Relaxed structures: amorphous SiO2/HfO2 with an oxide layer of 50% Li and 50% Tc

Each slab has the added oxide between SiO2 below and HfO2 above. Learned potentials melted, quenched and relaxed it. DFT then relaxed only its middle, for up to 12 steps.

A slab (Hf24Li4O112Si24Tc4), relaxed in r2SCAN:
168
Lattice="10.5 0 0 0 10.5 0 0 0 30" pbc="T T F"
O 0.84 8.941 5.294
O 9.098 7.178 5.537
O 5.346 7.885 5.613
O 3.725 9.862 5.557
O 6.382 10.398 5.748
O 8.989 4.465 5.799
O 1.665 0.791 5.861
O 8.192 1.866 5.954
O 2.261 3.598 6.025
O 4.191 5.452 5.99
O 6.791 5.821 6.014
Si 2.143 9.735 5.998
Si 9.937 8.491 6.073
Si 5.168 9.394 6.181
O 8.937 9.77 6.163
Si 8.383 5.905 6.283
Si 5.375 6.476 6.412
Si 7.77 0.373 6.462
Si 1.586 2.216 6.623
Si 9.028 3.075 6.651
O 0.037 2.566 6.829
Si 2.922 4.879 6.817
O 1.899 6.135 7.056
O 2.336 8.826 7.359
O 10.449 7.977 7.528
Si 1.474 7.513 7.836
O 5.347 9.317 7.81
O 8.534 5.994 7.908
O 2.355 1.893 8.01
O 5.153 6.781 8.009
O 7.542 0.557 8.057
O 8.458 3.424 8.149
O 3.437 4.273 8.248
Si 5.214 8.133 8.924
Si 8.52 4.809 9.019
Si 2.932 2.97 9.063
O 1.485 7.32 9.436
Si 7.48 0.845 9.627
O 3.883 8.493 9.737
O 6.837 2.298 9.832
O 4.038 2.27 9.998
O 1.679 3.397 10.014
O 7.25 4.803 10.044
O 9.775 4.969 10.022
O 6.408 7.934 10.039
O 8.947 0.593 10.233
O 6.514 10.386 10.508
O 0.235 9.302 10.772
Si 6.884 3.498 10.919
Si 1.048 7.899 10.887
O 3.139 0.121 11.172
Si 3.577 9.076 11.22
Si 10.047 0.166 11.327
Si 6.378 8.992 11.292
O 0.484 1.465 11.46
Si 3.781 1.59 11.464
Si 1.285 2.861 11.49
Si 10.001 5.326 11.607
O 0.264 6.746 11.675
O 2.361 8.199 11.791
O 5.658 3.587 11.941
O 4.953 8.863 12.038
O 7.812 2.745 12.136
O 2.678 2.505 12.25
O 0.388 4.026 12.197
O 5.075 1.281 12.345
O 7.463 8.787 12.498
O 8.743 5.37 12.569
O 9.476 10.363 12.821
Si 6.352 2.155 12.853
Li 7.695 6.744 13.14
Li 9.115 3.641 13.262
Si 8.052 10.01 13.527
O 7.15 0.837 13.557
O 5.947 2.893 14.352
O 3.928 7.642 14.367
O 4.768 10.31 14.385
O 6.413 5.729 14.533
O 3.173 5.074 15.018
O 8.165 9.377 15.002
Tc 6.58 4.23 15.31
O 8.23 3.94 15.498
Tc 3.141 6.696 15.515
O 1.54 7.251 15.706
O 2.993 2.319 15.974
Tc 4.602 10.022 16.005
O 0.865 3.95 16.31
O 2.953 9.714 16.327
O 5.714 8.738 16.526
Li 0.926 9.021 16.612
O 5.724 4.216 16.787
O 5.188 0.915 16.86
O 4.025 6.872 17.043
Hf 8.356 9.362 17.017
O 9.85 0.191 17.101
Tc 2.2 3.294 17.076
O 9.8 8.048 17.341
O 3.166 4.561 17.768
O 7.182 10.413 18.436
O 1.448 2.341 18.453
Hf 5.285 7.701 18.483
O 7.333 8.014 18.485
O 3.993 2.338 18.742
O 1.48 9.365 18.734
O 6.553 2.593 18.837
O 6.018 5.839 18.818
Hf 0.136 0.605 18.874
O 4.464 9.524 18.864
Hf 5.16 4.053 19.003
O 0.917 5.998 18.961
Hf 5.387 0.837 19.083
Hf 0.024 7.776 19.184
Li 10.469 4.294 19.433
O 9.481 1.967 19.628
O 9.543 9.674 19.718
O 8.697 4.513 19.839
O 3.682 7.366 19.829
Hf 7.666 9.299 20.192
Hf 2.829 9.366 20.25
Hf 7.875 2.729 20.322
Hf 2.352 5.872 20.334
Hf 7.517 6.043 20.272
Hf 2.635 2.39 20.363
O 3.716 4.306 20.359
O 8.984 7.377 20.406
O 3.871 0.694 20.598
O 1.339 0.733 20.674
O 6.67 0.674 20.76
O 1.263 4.055 20.804
O 6.348 4.231 20.803
O 1.371 7.772 20.836
O 6.312 7.789 20.763
O 2.409 2.446 22.427
O 7.658 2.457 22.419
O 7.661 5.943 22.419
O 2.411 5.952 22.426
O 2.407 9.448 22.427
O 7.655 9.445 22.418
O 5.131 2.45 22.614
O 10.383 2.45 22.613
O 5.134 5.949 22.612
O 10.386 5.951 22.618
O 10.381 9.45 22.613
O 5.13 9.45 22.614
Hf 1.001 0.7 22.909
Hf 6.247 0.7 22.902
Hf 1.003 4.2 22.91
Hf 6.254 4.199 22.904
Hf 1.002 7.701 22.911
Hf 6.25 7.7 22.901
Hf 3.669 2.448 24.009
Hf 8.916 2.449 24.003
Hf 3.671 5.948 24.007
Hf 8.915 5.947 24.005
Hf 3.665 9.448 24.01
Hf 8.914 9.448 24.002
O 2.374 0.698 24.381
O 4.817 0.699 24.434
O 7.624 0.701 24.367
O 10.064 0.699 24.431
O 2.38 4.201 24.379
O 4.822 4.199 24.432
O 7.627 4.201 24.38
O 10.068 4.197 24.433
O 2.377 7.701 24.383
O 4.82 7.698 24.43
O 7.625 7.697 24.371
O 10.066 7.701 24.434

A slab (Hf24Li4O112Si24Tc4), relaxed in r2SCAN:
168
Lattice="10.5 0 0 0 10.5 0 0 0 30" pbc="T T F"
O 9.739 0.756 5.222
O 1.187 9.284 5.352
O 9.006 8.667 5.55
O 8.738 3.546 5.649
O 8.251 6.157 5.633
Si 10.173 9.781 5.808
O 2.245 6.961 6.009
O 3.973 8.956 5.951
O 6.047 0.08 6.067
Si 9.345 2.083 6.133
O 5.645 2.652 6.158
O 3.972 4.904 6.158
O 6.487 8.022 6.22
Si 2.411 8.58 6.223
Si 8.047 7.609 6.347
Si 8.325 4.835 6.57
Si 5.438 9.182 6.626
O 3.032 2.526 6.676
O 0.265 2.458 6.799
Si 4.377 3.445 6.79
Si 6.451 1.424 6.871
Si 2.793 5.747 6.937
O 8.058 1.578 6.993
Si 1.647 2.975 7.431
O 1.712 4.614 7.409
O 6.914 4.845 7.417
O 10.213 9.863 7.429
O 9.506 5.06 7.683
O 2.159 9.079 7.759
O 8.411 7.379 7.956
O 3.34 6.514 8.25
O 5.422 9.258 8.269
O 5.941 1.275 8.403
O 4.755 3.789 8.35
O 0.404 7.352 8.353
Si 0.667 8.96 8.373
Si 9.608 6.411 8.581
Si 6.05 4.673 8.798
O 1.731 2.239 8.86
Si 5.871 10.437 9.297
O 5.482 6.042 9.524
Si 3.915 6.52 9.755
O 0.299 9.416 9.83
O 6.977 3.926 9.918
O 7.332 10.171 9.987
O 10.415 3.453 10.206
O 9.624 5.99 10.151
Si 1.155 2.412 10.34
O 4.837 0.251 10.497
O 3.577 7.924 10.536
O 3.159 5.37 10.592
O 0.705 1.091 11.114
Si 10.052 4.743 11.114
O 2.324 3.013 11.241
Si 0.308 10.05 11.283
Si 7.81 0.264 11.433
O 7.907 1.893 11.379
Si 7.411 3.447 11.412
Si 2.5 4.525 11.77
O 9.249 10.077 11.849
O 8.696 4.341 11.942
O 0.916 5.034 12.012
Si 2.959 8.413 12.016
O 1.472 9.208 12.046
Si 4.977 0.221 12.122
O 6.165 3.651 12.437
O 6.57 10.437 12.463
O 4.008 9.531 12.615
O 4.519 1.641 12.764
O 2.812 7.147 12.946
O 3.565 4.239 12.984
Si 4.811 3.179 13.23
O 10.414 0.741 14.264
Li 1.906 6.694 14.351
O 0.01 5.992 14.456
O 5.044 3.209 14.827
O 5.075 8.321 15.205
O 8.288 9.84 15.219
O 7.872 5.533 15.268
Tc 9.832 10.378 15.571
Tc 9.492 5.465 15.704
O 4.726 5.643 15.958
O 2.739 7.353 16.043
O 0.359 8.986 15.952
O 9.893 3.848 16.197
Tc 4.618 7.317 16.439
Hf 4.892 3.608 16.731
Li 8.362 2.68 16.874
O 9.766 0.96 16.957
O 6.512 2.379 17.027
O 3.017 2.952 16.97
O 2.572 0.056 17.124
O 9.809 6.522 17.054
Li 1.181 3.521 17.288
Hf 1.981 8.744 17.289
O 6.129 7.344 17.394
O 3.844 8.131 18.094
Hf 3.022 1.522 18.41
O 5.043 5.097 18.601
O 1.062 2.118 18.745
O 4.746 2.63 18.657
Hf 6.463 1.435 18.814
O 8.392 2.414 18.784
O 0.961 4.838 18.782
O 8.246 5.073 18.824
O 1.195 7.529 18.793
O 4.72 0.18 18.872
O 8.026 10.433 18.857
O 0.909 9.853 18.984
Hf 6.641 6.318 19.13
Hf 9.863 1.103 19.219
Hf 10.028 6.283 19.187
Li 2.656 6.226 19.278
O 8.401 7.561 19.275
O 6.073 7.953 20.183
O 2.986 2.573 20.337
Hf 4.64 3.888 20.297
Hf 4.58 9.287 20.259
O 6.452 2.676 20.441
Hf 1.254 3.627 20.362
Hf 8.237 3.72 20.378
Tc 1.285 8.831 20.438
Hf 7.946 9.165 20.367
O 2.778 7.888 20.595
O 9.957 2.557 20.691
O 2.918 5.066 20.795
O 6.428 5.198 20.84
O 10.387 7.827 20.834
O 2.663 10.286 20.791
O 9.778 10.304 20.824
O 9.869 5.158 20.86
O 6.313 10.379 20.851
O 1.106 3.965 22.477
O 4.631 3.966 22.48
O 8.119 3.963 22.483
O 1.121 9.216 22.475
O 4.64 9.217 22.473
O 8.13 9.214 22.478
O 1.121 1.243 22.668
O 4.626 1.245 22.666
O 8.124 1.245 22.675
O 1.123 6.491 22.675
O 4.628 6.492 22.676
O 8.124 6.494 22.681
Hf 2.875 0.134 22.953
Hf 6.377 0.13 22.957
Hf 9.872 0.129 22.959
Hf 2.873 5.385 22.96
Hf 6.376 5.379 22.969
Hf 9.87 5.379 22.966
Hf 1.118 2.716 24.06
Hf 4.623 2.715 24.061
Hf 8.121 2.716 24.068
Hf 1.127 7.968 24.061
Hf 4.631 7.97 24.061
Hf 8.129 7.97 24.068
O 2.865 4.015 24.427
O 6.37 4.013 24.446
O 9.864 4.013 24.444
O 2.882 9.268 24.424
O 6.381 9.266 24.436
O 9.877 9.265 24.438
O 2.872 1.575 24.478
O 6.368 1.57 24.484
O 9.873 1.57 24.486
O 2.877 6.828 24.484
O 6.376 6.824 24.492
O 9.88 6.823 24.49

A slab (Hf24Li4O112Si24Tc4), relaxed in r2SCAN:
168
Lattice="10.5 0 0 0 10.5 0 0 0 30" pbc="T T F"
O 8.508 2.124 5.412
O 8 7.351 5.422
O 0.157 7.94 5.379
O 2.84 7.321 5.462
O 0.565 1.267 5.566
O 5.411 6.386 5.627
O 2.162 9.77 5.576
O 5.884 2.443 5.651
O 3.276 1.653 5.782
O 7.429 4.682 5.78
O 9.048 9.944 5.777
Si 9.534 1 6.045
Si 1.643 8.293 5.959
Si 9.2 8.319 6.028
Si 7.337 3.072 6.085
Si 6.974 6.236 6.098
Si 1.981 0.748 6.191
Si 3.934 6.487 6.321
O 3.195 5.057 6.546
Si 4.66 1.943 6.601
O 4.979 0.571 7.417
O 9.583 1.3 7.648
O 9.196 7.953 7.631
O 1.437 8.235 7.556
O 7.467 2.858 7.693
O 4.41 3.12 7.69
O 7.012 6.582 7.699
O 1.915 0.639 7.837
Si 3.121 4.091 7.834
O 4.149 7.168 7.763
O 1.792 3.168 7.966
O 7.395 0.229 8.263
Si 8.22 1.629 8.451
Si 5.835 0.018 8.67
Si 8.152 7.243 8.66
Si 1.863 1.843 8.928
O 0.987 6.207 9.046
Si 1.456 7.774 9.099
O 5.325 9.053 9.141
O 3.267 4.862 9.246
Si 4.416 7.685 9.25
O 8.857 5.914 9.252
O 5.68 1.217 9.778
O 2.919 8.044 9.765
O 0.627 1.568 9.923
O 8.542 2.252 9.884
Si 10.278 5.557 9.907
O 7.771 8.246 9.877
O 3.14 1.849 9.952
O 0.003 3.994 10.067
O 5.026 6.467 10.178
O 0.424 8.417 10.203
Si 10.005 2.555 10.492
Si 4.108 5.126 10.606
Si 4.585 2.012 10.694
O 4.805 3.646 10.916
O 8.765 0.016 11.119
Si 8.042 9.06 11.256
O 10.281 6.121 11.405
Si 0.099 7.686 11.653
O 3.224 5.678 11.849
O 6.624 9.432 12.008
O 4.76 1.104 12.058
O 9.752 2.295 12.084
O 9.162 8.282 12.139
Si 8.763 1.045 12.372
O 1.432 7.629 12.558
Si 5.991 0.335 12.827
O 7.256 1.405 12.789
Si 2.254 6.264 13.053
O 9.463 0.259 13.663
O 1.437 5.149 13.752
Li 6.082 8.415 13.786
O 4.591 3.049 14.022
O 7.3 6.919 13.954
O 3.269 7.029 14.208
O 5.713 10.224 14.254
Li 0.861 3.64 14.391
O 9.93 7.548 14.57
Tc 8.592 6.669 15.067
O 9.035 5.016 15.253
Tc 9.655 0.658 15.425
O 2.227 2.711 15.437
O 10.084 2.306 15.507
Tc 3.907 3.08 15.555
O 2.949 9.396 15.588
Tc 3.061 7.757 15.862
O 0.351 10.158 16.015
Li 5.994 0.317 16.113
O 8.15 0.433 16.194
O 4.14 4.629 16.172
O 4.753 1.851 16.53
O 1.576 7.113 16.453
O 4.605 7.372 16.543
O 8.093 7.308 16.584
Li 9.802 4.381 16.971
O 6.433 0.55 18.323
O 9.906 3.086 18.338
O 9.956 5.77 18.26
O 2.935 8.336 18.308
O 2.904 0.594 18.397
O 9.96 0.621 18.394
O 2.905 3.061 18.441
O 6.457 5.816 18.403
O 6.508 3.023 18.465
O 2.964 5.862 18.471
O 6.45 8.291 18.497
O 9.958 8.272 18.486
Hf 4.681 1.758 18.734
Hf 1.188 6.989 18.729
Hf 1.222 1.726 18.823
Hf 8.165 1.73 18.803
Hf 4.745 6.966 18.766
Hf 8.181 7.03 18.756
Hf 2.958 4.433 19.927
Hf 6.459 4.415 19.918
Hf 9.943 4.414 19.922
Hf 2.948 9.645 19.886
Hf 6.426 9.667 19.924
Hf 9.948 9.658 19.926
O 1.197 0.282 20.221
O 4.688 0.284 20.151
O 8.181 0.289 20.184
O 1.156 5.534 20.165
O 4.724 5.523 20.214
O 8.234 5.538 20.166
O 1.156 3.001 20.383
O 4.696 3.012 20.362
O 8.242 2.992 20.39
O 1.246 8.252 20.356
O 4.649 8.255 20.368
O 8.204 8.275 20.393
O 2.951 4.156 22.063
O 6.448 4.162 22.061
O 9.949 4.156 22.058
O 2.952 9.404 22.062
O 6.449 9.411 22.059
O 9.946 9.407 22.059
O 9.949 6.879 22.25
O 2.948 1.627 22.255
O 6.448 1.634 22.253
O 9.95 1.63 22.255
O 2.948 6.877 22.256
O 6.449 6.884 22.259
Hf 1.2 2.744 22.544
Hf 4.698 2.747 22.544
Hf 8.199 2.748 22.542
Hf 1.199 7.993 22.541
Hf 4.697 7.996 22.546
Hf 8.199 7.998 22.542
Hf 2.948 0.157 23.646
Hf 6.448 0.161 23.643
Hf 9.947 0.158 23.644
Hf 2.948 5.407 23.648
Hf 6.448 5.411 23.647
Hf 9.948 5.41 23.642
O 1.198 4.114 24.016
O 4.7 4.115 24.019
O 8.199 4.116 24.015
O 1.197 9.363 24.013
O 4.7 9.365 24.019
O 8.199 9.366 24.017
O 1.198 1.305 24.074
O 4.698 1.307 24.07
O 8.197 1.308 24.068
O 1.196 6.556 24.07
O 4.696 6.556 24.074
O 8.201 6.558 24.069

A slab (Hf24Li4O112Si24Tc4), relaxed in r2SCAN:
168
Lattice="10.5 0 0 0 10.5 0 0 0 30" pbc="T T F"
O 2.934 7.616 5.146
O 2.021 5.082 5.3
O 2.283 10.496 5.514
O 10.009 3.853 5.665
O 4.697 5.555 5.704
Si 3.159 6.142 5.83
O 1.854 2.555 5.919
O 7.084 4.106 5.92
Si 2.674 8.983 6.028
Si 1.091 3.98 6.098
O 6.705 0.15 6.278
Si 2.622 1.268 6.498
O 4.266 1.364 6.486
Si 8.585 3.684 6.511
O 9.384 10.019 6.475
Si 6.032 5.204 6.594
O 4.204 9.258 6.605
O 6.965 6.523 6.848
Si 5.177 0.056 6.885
O 8.49 2.088 6.855
O 1.292 8.655 6.859
Si 8.154 0.487 7.006
O 9.471 7.399 7.078
Si 10.236 8.835 7.271
O 2.877 6.383 7.417
O 1.141 4.42 7.664
O 8.774 4.814 7.692
Si 8.352 6.4 7.71
O 2.164 1.002 8.058
O 5.543 4.683 8.068
O 5.476 10.496 8.448
Si 2.068 5.465 8.48
O 8.065 0.122 8.584
O 10.206 9.215 8.851
O 7.964 6.854 9.186
O 3.197 4.641 9.297
Si 4.795 4.751 9.514
O 1.295 6.463 9.488
Si 2.593 0.873 9.604
Si 9.061 10.04 9.704
O 3.578 2.104 9.873
Si 5.066 10.14 9.948
O 3.439 10.027 9.953
O 5.015 6.205 10.203
O 5.62 8.735 10.483
O 1.415 0.97 10.645
O 5.347 3.649 10.601
O 9.438 0.764 10.677
Si 8.368 7.34 10.66
O 8.436 8.944 10.703
O 5.644 0.875 10.834
Si 4.709 2.203 11.023
Si 0.81 6.459 11.036
O 9.715 6.629 11.072
Si 5.645 7.298 11.169
O 1.085 4.936 11.534
O 7.145 6.904 11.624
Si 0.195 0.975 11.674
O 1.435 7.704 11.909
O 0.1 2.468 12.34
O 4.039 2.031 12.479
O 4.83 7.375 12.614
O 0.35 10.142 12.627
Si 0.513 4.006 12.747
Si 0.805 8.641 13.136
O 9.705 4.933 13.287
O 10.069 7.659 13.616
O 1.588 3.99 13.892
O 5.955 1.153 13.982
Si 4.363 1.438 13.987
O 6.117 5.198 14.033
Tc 5.003 6.426 14.161
O 8.314 2.155 14.317
O 3.593 0.08 14.443
O 3.493 5.675 14.409
O 1.771 8.811 14.416
Tc 9.481 6.175 14.681
O 7.967 6.841 14.855
O 3.978 2.613 14.979
Tc 7.29 1.208 15.332
O 7.697 10.085 15.272
O 5.324 7.392 15.502
Si 2.481 9.908 15.471
Li 9.65 2.76 15.557
Hf 2.699 3.97 15.556
O 9.27 4.746 15.802
O 0.128 6.734 15.904
O 1.45 0.554 15.963
O 0.932 3.221 16.32
O 6.008 1.608 16.528
O 8.522 1.721 16.749
O 2.225 5.535 16.74
O 3.017 9.057 16.759
Li 1.854 7.467 16.928
O 9.994 9.014 17.011
O 4.005 3.953 17.256
Hf 0.274 5.011 17.32
Li 4.626 8.062 17.492
O 7.373 8.758 17.629
Hf 1.367 1.615 17.674
O 3.319 1.293 18.043
Hf 5.013 2.51 18.273
Tc 8.943 8.677 18.263
O 6.875 3.671 18.354
O 9.117 6.861 18.42
O 9.416 4.115 18.589
O 1.113 6.428 18.612
Hf 8.16 2.06 18.692
O 1.469 3.682 18.659
Hf 3.063 5.123 18.773
O 10.235 1.853 18.869
O 4.015 6.779 18.886
O 1.143 10.386 18.853
O 8.687 10.389 19.047
Li 6.614 9.925 19.111
O 6.352 1.27 19.229
O 6.632 6.756 19.166
O 4.867 9.163 19.16
Hf 3.066 9.95 19.224
Hf 7.8 5.247 19.29
O 4.362 3.734 19.815
O 9.951 8.664 20.027
Hf 0.236 3.574 20.309
Hf 10.315 0.308 20.43
Hf 0.438 6.947 20.402
Hf 5.312 7.535 20.382
O 3.634 0.754 20.567
O 1.795 5.208 20.648
O 2.308 8.504 20.651
O 1.202 1.877 20.831
O 8.892 1.964 20.81
O 9.5 5.426 20.776
O 6.695 9.242 20.883
O 7.029 4.55 20.965
Hf 5.294 0.072 21.592
O 4.318 5.914 21.627
Hf 5.198 3.956 21.691
O 6.004 2.118 21.969
O 6.703 7.02 22.024
O 4.677 8.573 22.246
O 1.15 10.382 22.245
O 0.785 3.737 22.37
O 1.004 6.997 22.384
O 9.161 10.357 22.368
Hf 2.362 1.745 22.507
Hf 8 5.425 22.624
O 9.047 7.215 22.622
Hf 7.967 1.603 22.659
O 3.41 3.564 22.659
Hf 2.304 5.358 22.684
Hf 2.593 8.782 22.693
O 3.588 0.206 22.931
O 8.656 3.521 22.863
O 6.66 0.018 23.027
Hf 7.663 8.725 23.029
O 6.091 4.938 23.404
Hf 5.218 6.802 23.483
O 3.223 6.949 23.745
Hf 10.469 10.455 23.957
Hf 10.293 3.57 24.064
Hf 10.407 7.108 24.083
O 1.181 1.787 24.169
O 1.262 8.833 24.323
O 9.176 1.605 24.351
O 1.173 5.213 24.392
O 9.197 5.396 24.404
O 6.493 7.928 24.434
O 9.235 8.865 24.508

A slab (Hf24Li4O112Si24Tc4), relaxed in r2SCAN:
168
Lattice="10.5 0 0 0 10.5 0 0 0 30" pbc="T T F"
O 0.076 7.246 5.203
O 2.615 6.814 5.379
O 7.717 6.801 5.733
O 3.907 4.44 5.784
O 1.752 9.341 5.845
O 5.443 2.107 5.87
O 6.523 4.466 5.921
O 3.986 0.092 6.029
O 5.176 6.732 6.021
Si 1.427 7.761 5.955
Si 9.23 7.217 6.133
Si 3.738 6.014 6.212
O 6.92 10.473 6.215
Si 5.208 3.607 6.347
O 9.103 8.836 6.318
Si 5.449 0.635 6.549
Si 6.545 5.991 6.488
Si 2.524 10.424 6.777
O 1.488 1.186 7.003
Si 8.323 10.082 6.986
O 9.348 0.839 7.188
O 10.342 3.313 7.217
O 9.539 5.99 7.177
O 1.266 7.563 7.572
Si 0.108 1.765 7.697
O 3.376 6.123 7.797
O 5.057 3.62 7.963
Si 10.142 4.735 7.997
O 6.45 5.825 8.139
O 5.37 0.556 8.169
O 2.964 9.984 8.296
O 7.96 9.428 8.412
O 1.083 5.178 8.608
Si 2.001 6.512 8.568
Si 5.653 4.68 9.026
Si 4.172 0.146 9.174
O 0.388 1.66 9.296
O 9.19 4.471 9.283
O 10.116 9.729 9.746
O 3.762 1.541 9.918
Si 8.516 9.563 9.939
O 2.215 7.161 10.004
O 4.479 5.018 10.146
O 6.635 4.115 10.21
Si 0.439 0.451 10.396
O 4.358 9.574 10.398
O 7.966 0.408 10.703
O 1.832 10.281 10.79
Si 9.261 4.361 10.893
O 8.351 8.223 10.859
O 0.32 4.373 11.335
Si 5.441 4.349 11.353
Si 3.697 1.995 11.477
O 8.592 3.007 11.45
Si 3.172 9.778 11.521
O 8.663 5.703 11.638
Si 1.83 7.145 11.563
O 10.252 1.006 11.747
O 2.462 3.003 11.699
Si 8.665 1.423 11.822
O 0.259 7.4 11.761
O 4.993 2.86 11.866
Si 9.129 7.252 11.917
O 2.342 5.74 12.238
O 2.825 8.322 12.212
Si 1.594 4.231 12.288
O 3.618 0.605 12.381
O 5.625 5.32 12.572
Li 4.364 6.637 12.749
O 8.059 1.221 13.268
O 8.775 7.639 13.438
Li 7.091 4.969 13.6
O 1.305 3.918 13.824
O 6.447 3.105 14.141
O 5.026 7.42 14.374
O 9.26 2.903 14.894
Li 4.726 3.358 14.906
Tc 7.64 2.151 14.983
O 7.294 6.267 15.049
Si 8.767 7.039 14.973
O 9.878 5.874 15.084
O 7.236 0.617 15.513
Hf 0.36 4.191 15.523
Tc 5.556 6.673 15.809
O 5.228 4.957 15.988
O 8.836 8.193 16.076
O 2.591 0.085 16.236
O 4.543 2.113 16.481
O 1.988 4.971 16.463
O 7.191 2.967 16.576
O 4.013 7.288 16.743
O 0.95 2.665 16.832
O 5.11 9.899 16.792
Li 0.828 0.665 17.063
O 9.332 1.335 17.112
O 6.427 7.52 17.089
Tc 3.911 0.592 17.164
O 9.452 4.166 17.436
O 0.685 7.77 17.446
Hf 2.171 6.631 17.602
Hf 5.823 3.58 17.981
Hf 9.293 8.611 17.986
Tc 9.551 2.621 18.192
Hf 2.131 3.523 18.285
O 3.993 4.497 18.302
O 2.907 1.546 18.44
Hf 5.001 8.298 18.516
O 0.047 10.155 18.522
O 7.658 9.874 18.683
O 6.883 4.964 18.761
O 1.25 5.312 18.882
O 4.076 10.107 18.881
O 5.638 2.023 19.217
O 3.524 7.039 19.207
O 8.235 2.391 19.321
O 0.417 2.551 19.309
O 8.935 7.139 19.255
O 6.189 7.753 19.881
Hf 7.26 0.628 20.111
O 3.128 3.244 20.241
Hf 3.747 5.263 20.347
Hf 7.332 6.165 20.304
O 0.647 8.231 20.346
Hf 3.862 1.295 20.441
Hf 0.402 10.131 20.438
Hf 0.235 6.342 20.498
O 9.014 0.06 20.993
O 2.217 0.246 20.955
O 5.524 0.177 21.009
O 5.587 5.21 21.025
O 9.081 5.322 21.021
O 1.976 5.525 21.15
O 0.32 1.375 22.673
O 3.81 1.375 22.673
O 7.317 1.37 22.671
O 0.323 6.622 22.654
O 3.806 6.623 22.655
O 7.316 6.617 22.652
O 7.318 9.343 22.85
O 0.318 4.093 22.866
O 3.818 4.094 22.866
O 7.318 4.088 22.857
O 0.321 9.347 22.856
O 3.816 9.347 22.856
Hf 2.068 5.21 23.145
Hf 5.569 5.205 23.14
Hf 9.068 5.204 23.14
Hf 5.569 10.461 23.148
Hf 9.07 10.46 23.149
Hf 2.068 10.466 23.154
Hf 0.32 7.87 24.241
Hf 3.816 7.872 24.241
Hf 7.318 7.869 24.236
Hf 0.318 2.623 24.261
Hf 3.818 2.624 24.26
Hf 7.318 2.621 24.256
O 2.067 1.328 24.636
O 5.568 1.325 24.626
O 9.068 1.323 24.628
O 2.067 6.578 24.619
O 5.566 6.576 24.607
O 9.069 6.573 24.608
O 2.068 3.773 24.679
O 5.571 3.77 24.679
O 9.065 3.768 24.678
O 2.068 9.02 24.673
O 5.57 9.016 24.668
O 9.067 9.014 24.666
